Crystal record: CsAuHgTeSe (Pmma)

This crystal was built from CsAuHgS2 (Cmme; itself a constructed crystal) by replacing S by Te, then making a 2 + 2 superlattice of Te and Se (010) planes (on the ordered crystal's own axes).

Structure relaxed by HSE06 in the program VASP. Also run on that structure: the hybrid PBE0 (VASP). Relaxed separately: r2SCAN (VASP) and the machine-learned potential PET-OMat-S.

Computing times, on virtual CPUs of a shared Intel Xeon server
Method | k-points | One run
HSE06 (VASP) | 2×2×1 | 6.7 min on 12 CPUs
r2SCAN (VASP) | 3×3×2 | 3 min on 8 CPUs
PBE0 (VASP) | 2×2×1 | 3.5 min on 16 CPUs
PET-OMat-S | n/a | under 1 s on 1 CPU
One run is the wall time to compute the 20-atom cell from scratch, at fixed geometry with those k-points, plus any analysis of its bands, orbitals and charges, which differs between methods. Semilocal runs correct the energies, forces and stresses of HSE06 (VASP) for a coarse k-mesh, and a single run's time leaves them out.

Spin-orbit coupling is left out of the properties listed below, though the crystal holds Hg and Te. PBE0 is a global hybrid on PBE. PBE0 typically makes a semiconductor's gap 0.5 eV too wide. The HSE06 k-mesh is coarse, which can put its gap about 0.1 eV off.

Property | Method and value
Band gap (eV) | HSE06 gives 1.88, r2SCAN gives 1.31, PBE0 gives 2.56
Formation energy (eV/atom) | HSE06 gives −0.614, r2SCAN gives −0.613, PET-OMat-S gives −0.532
Volume per atom (Å³) | HSE06 gives 36.01, r2SCAN gives 35.11, PET-OMat-S gives 37.06
Harmonic-mean electron mass (m_e) | r2SCAN gives 0.503
Harmonic-mean hole mass (m_e) | r2SCAN gives 0.60

In HSE06 the gap is indirect.

At 0 K, PET-OMat-S finds a vibration that is very soft or unstable.

data_CsAuHgTeSe
_symmetry_space_group_name_H-M 'Pmma'
_symmetry_Int_Tables_number 51
_cell_length_a 7.211
_cell_length_b 14.389
_cell_length_c 6.941
_cell_angle_alpha 90
_cell_angle_beta 90
_cell_angle_gamma 90
loop_
_atom_site_label
_atom_site_fract_x
_atom_site_fract_y
_atom_site_fract_z
Se1 0.25 0.1373 0.1983
Te1 0.75 0.3509 0.233
Cs1 0.25 0 0.7369
Cs2 0.25 0.5 0.2577
Au1 0.25 0.2404 0.4756
Hg1 0 0.2436 0

Hg has 2 Se at 2.74 and 2 Te at 2.87 Å.